Relaxed structures from a DFT study of the reaction H(g) + Br* → HBr(g) (abstraction by a radical) at a surface Ge atom on Br-covered Ge(001)-2×1

They can include metastable forms and reference structures, such as a clean host or a free molecule. Learned potentials proposed many of the starting structures, and made any amorphous part.

A slab (Br16Ge112H32), relaxed in r2SCAN+rVV10 with the first 64 atoms held:
160
Lattice="16.001 0 0 0 16.001 0 0 0 27.5" pbc="T T F"
H 2 0.829 6
H 6 0.829 6
H 10.001 0.829 6
H 14.001 0.829 6
H 2 3.171 6
H 6 3.171 6
H 10.001 3.171 6
H 14.001 3.171 6
H 2 4.829 6
H 6 4.829 6
H 10.001 4.829 6
H 14.001 4.829 6
H 2 7.171 6
H 6 7.171 6
H 10.001 7.171 6
H 14.001 7.171 6
H 2 8.83 6
H 6 8.83 6
H 10.001 8.83 6
H 14.001 8.83 6
H 2 11.172 6
H 6 11.172 6
H 10.001 11.172 6
H 14.001 11.172 6
H 2 12.83 6
H 6 12.83 6
H 10.001 12.83 6
H 14.001 12.83 6
H 2 15.172 6
H 6 15.172 6
H 10.001 15.172 6
H 14.001 15.172 6
Ge 2 2 7
Ge 6 2 7
Ge 10.001 2 7
Ge 14.001 2 7
Ge 2 6 7
Ge 6 6 7
Ge 10.001 6 7
Ge 14.001 6 7
Ge 2 10.001 7
Ge 6 10.001 7
Ge 10.001 10.001 7
Ge 14.001 10.001 7
Ge 2 14.001 7
Ge 6 14.001 7
Ge 10.001 14.001 7
Ge 14.001 14.001 7
Ge 0 2 8.414
Ge 4 2 8.414
Ge 8.001 2 8.414
Ge 12.001 2 8.414
Ge 0 6 8.414
Ge 4 6 8.414
Ge 8.001 6 8.414
Ge 12.001 6 8.414
Ge 0 10.001 8.414
Ge 4 10.001 8.414
Ge 8.001 10.001 8.414
Ge 12.001 10.001 8.414
Ge 0 14.001 8.414
Ge 4 14.001 8.414
Ge 8.001 14.001 8.414
Ge 12.001 14.001 8.414
Ge 4.028 0 9.823
Ge 7.973 0 9.823
Ge 12.028 0 9.823
Ge 15.973 0 9.823
Ge 4.027 4 9.823
Ge 7.973 4.001 9.822
Ge 12.028 4 9.823
Ge 15.973 4 9.823
Ge 4.028 8 9.823
Ge 7.973 8.001 9.823
Ge 12.028 8 9.823
Ge 15.974 8.001 9.823
Ge 4.027 12.001 9.823
Ge 7.973 12.001 9.823
Ge 12.028 12 9.823
Ge 15.973 12.001 9.823
Ge 2 0 11.159
Ge 10.001 0 11.159
Ge 2 4 11.159
Ge 10 4 11.159
Ge 2 8.001 11.16
Ge 10.001 8.001 11.16
Ge 2 12.001 11.16
Ge 10.001 12.001 11.159
Ge 6 0 11.31
Ge 14.001 0 11.31
Ge 6 4.001 11.31
Ge 14.001 4 11.31
Ge 6 8.001 11.31
Ge 14.001 8 11.31
Ge 6 12.001 11.31
Ge 14.001 12 11.31
Ge 2 2 12.535
Ge 10 2 12.535
Ge 1.999 6.001 12.535
Ge 10 6 12.535
Ge 2 10.001 12.535
Ge 10.001 10.001 12.535
Ge 1.999 14.001 12.536
Ge 10 14.001 12.535
Ge 6 2 12.767
Ge 14 2 12.767
Ge 6 6.001 12.767
Ge 14 6 12.768
Ge 6 10.001 12.767
Ge 14.001 10 12.768
Ge 5.999 14.001 12.767
Ge 14 14 12.768
Ge 0.09 2 14.079
Ge 3.91 2 14.079
Ge 8.091 2.001 14.08
Ge 11.91 2 14.079
Ge 0.09 6 14.08
Ge 3.909 6 14.079
Ge 8.09 6 14.079
Ge 11.91 6.001 14.08
Ge 0.09 10.001 14.08
Ge 3.91 10.002 14.079
Ge 8.091 10.001 14.079
Ge 11.91 10.001 14.08
Ge 0.09 14 14.08
Ge 3.909 14.001 14.08
Ge 8.09 14.002 14.079
Ge 11.91 14.001 14.079
Ge 0.74 -0.001 15.335
Ge 3.26 0.001 15.336
Ge 8.74 0 15.335
Ge 11.26 0.001 15.335
Ge 0.74 4 15.335
Ge 3.26 4 15.335
Ge 8.74 4.001 15.337
Ge 11.259 4.001 15.335
Ge 0.74 8 15.336
Ge 3.26 8.001 15.334
Ge 8.74 8 15.336
Ge 11.26 8.001 15.336
Ge 0.739 12 15.336
Ge 3.259 12.001 15.336
Ge 8.74 12.001 15.334
Ge 11.26 12.001 15.336
Br 4.023 0.006 17.508
Br 7.981 -0.002 17.509
Br 12.021 0.001 17.509
Br 15.978 0.001 17.508
Br 4.02 3.998 17.508
Br 7.978 4.003 17.51
Br 12.022 4 17.507
Br 15.979 4 17.508
Br 4.02 8.005 17.507
Br 7.978 7.998 17.508
Br 12.022 8.003 17.508
Br 15.98 8.001 17.509
Br 4.02 11.999 17.509
Br 7.978 12.003 17.507
Br 12.02 12.001 17.51
Br 15.978 11.999 17.509

A slab (Br15Ge112H32, net moment 1 μB), relaxed in r2SCAN+rVV10 with the first 64 atoms held:
159
Lattice="16.001 0 0 0 16.001 0 0 0 27.5" pbc="T T F"
H 2 0.829 6
H 6 0.829 6
H 10.001 0.829 6
H 14.001 0.829 6
H 2 3.171 6
H 6 3.171 6
H 10.001 3.171 6
H 14.001 3.171 6
H 2 4.829 6
H 6 4.829 6
H 10.001 4.829 6
H 14.001 4.829 6
H 2 7.171 6
H 6 7.171 6
H 10.001 7.171 6
H 14.001 7.171 6
H 2 8.83 6
H 6 8.83 6
H 10.001 8.83 6
H 14.001 8.83 6
H 2 11.172 6
H 6 11.172 6
H 10.001 11.172 6
H 14.001 11.172 6
H 2 12.83 6
H 6 12.83 6
H 10.001 12.83 6
H 14.001 12.83 6
H 2 15.172 6
H 6 15.172 6
H 10.001 15.172 6
H 14.001 15.172 6
Ge 2 2 7
Ge 6 2 7
Ge 10.001 2 7
Ge 14.001 2 7
Ge 2 6 7
Ge 6 6 7
Ge 10.001 6 7
Ge 14.001 6 7
Ge 2 10.001 7
Ge 6 10.001 7
Ge 10.001 10.001 7
Ge 14.001 10.001 7
Ge 2 14.001 7
Ge 6 14.001 7
Ge 10.001 14.001 7
Ge 14.001 14.001 7
Ge 0 2 8.414
Ge 4 2 8.414
Ge 8.001 2 8.414
Ge 12.001 2 8.414
Ge 0 6 8.414
Ge 4 6 8.414
Ge 8.001 6 8.414
Ge 12.001 6 8.414
Ge 0 10.001 8.414
Ge 4 10.001 8.414
Ge 8.001 10.001 8.414
Ge 12.001 10.001 8.414
Ge 0 14.001 8.414
Ge 4 14.001 8.414
Ge 8.001 14.001 8.414
Ge 12.001 14.001 8.414
Ge 4.027 0 9.823
Ge 7.971 0 9.823
Ge 12.025 0 9.825
Ge 15.972 0 9.823
Ge 4.028 4 9.823
Ge 7.975 4 9.822
Ge 12.029 4.001 9.826
Ge 15.972 4.001 9.822
Ge 4.027 8 9.82
Ge 7.973 8.001 9.821
Ge 12.033 8 9.82
Ge 15.973 8.001 9.822
Ge 4.028 12.001 9.823
Ge 7.976 12.001 9.822
Ge 12.029 11.999 9.825
Ge 15.972 12.001 9.822
Ge 1.999 0 11.158
Ge 9.996 -0.001 11.163
Ge 1.998 3.999 11.158
Ge 10 4 11.164
Ge 2 8.001 11.157
Ge 10.004 7.999 11.152
Ge 1.998 12.002 11.158
Ge 10 12 11.163
Ge 6 0 11.311
Ge 13.999 0 11.311
Ge 6.004 3.998 11.308
Ge 14.002 4.003 11.315
Ge 5.998 8 11.305
Ge 14.002 8.001 11.312
Ge 6.004 12.003 11.308
Ge 14.003 11.998 11.315
Ge 1.998 2 12.534
Ge 9.995 1.999 12.539
Ge 1.998 6 12.531
Ge 10.009 6.009 12.534
Ge 1.998 10.001 12.531
Ge 10.01 9.989 12.533
Ge 1.998 14.001 12.534
Ge 9.995 14 12.54
Ge 6.001 2 12.768
Ge 13.999 2 12.768
Ge 6.008 6 12.759
Ge 14.003 6.006 12.775
Ge 6.008 10.001 12.758
Ge 14.002 9.995 12.775
Ge 6 14.002 12.768
Ge 13.999 14 12.769
Ge 0.089 1.999 14.079
Ge 3.909 2 14.077
Ge 8.086 2.003 14.089
Ge 11.908 2.001 14.079
Ge 0.097 6.006 14.087
Ge 3.916 5.994 14.062
Ge 8.093 6.039 14.074
Ge 11.911 6.008 14.086
Ge 0.097 9.994 14.087
Ge 3.916 10.008 14.062
Ge 8.093 9.966 14.072
Ge 11.911 9.993 14.087
Ge 0.09 14.001 14.079
Ge 3.909 14.001 14.077
Ge 8.086 14.001 14.089
Ge 11.908 14 14.079
Ge 0.741 -0.001 15.336
Ge 3.26 0.001 15.333
Ge 8.743 0.001 15.342
Ge 11.263 0.001 15.336
Ge 0.74 4 15.333
Ge 3.26 4.002 15.331
Ge 8.734 4.026 15.312
Ge 11.254 4.004 15.33
Ge 3.295 8.001 15.313
Ge 11.229 8.001 15.344
Ge 0.741 12 15.334
Ge 3.26 12 15.332
Ge 8.735 11.977 15.312
Ge 11.255 11.999 15.33
Ge 0.772 8 15.351
Ge 8.701 8.003 15.419
Br 4.195 8.003 17.44
Br 4.03 0.003 17.504
Br 12.033 0 17.506
Br 15.985 0 17.51
Br 4.014 4.003 17.508
Br 12.006 3.998 17.507
Br 15.972 3.997 17.504
Br 7.97 4.13 17.489
Br 0.052 8.001 17.538
Br 12.079 7.996 17.494
Br 7.969 11.865 17.487
Br 4.015 12.001 17.508
Br 12.006 12.006 17.507
Br 15.973 12 17.505
Br 7.988 15.998 17.519
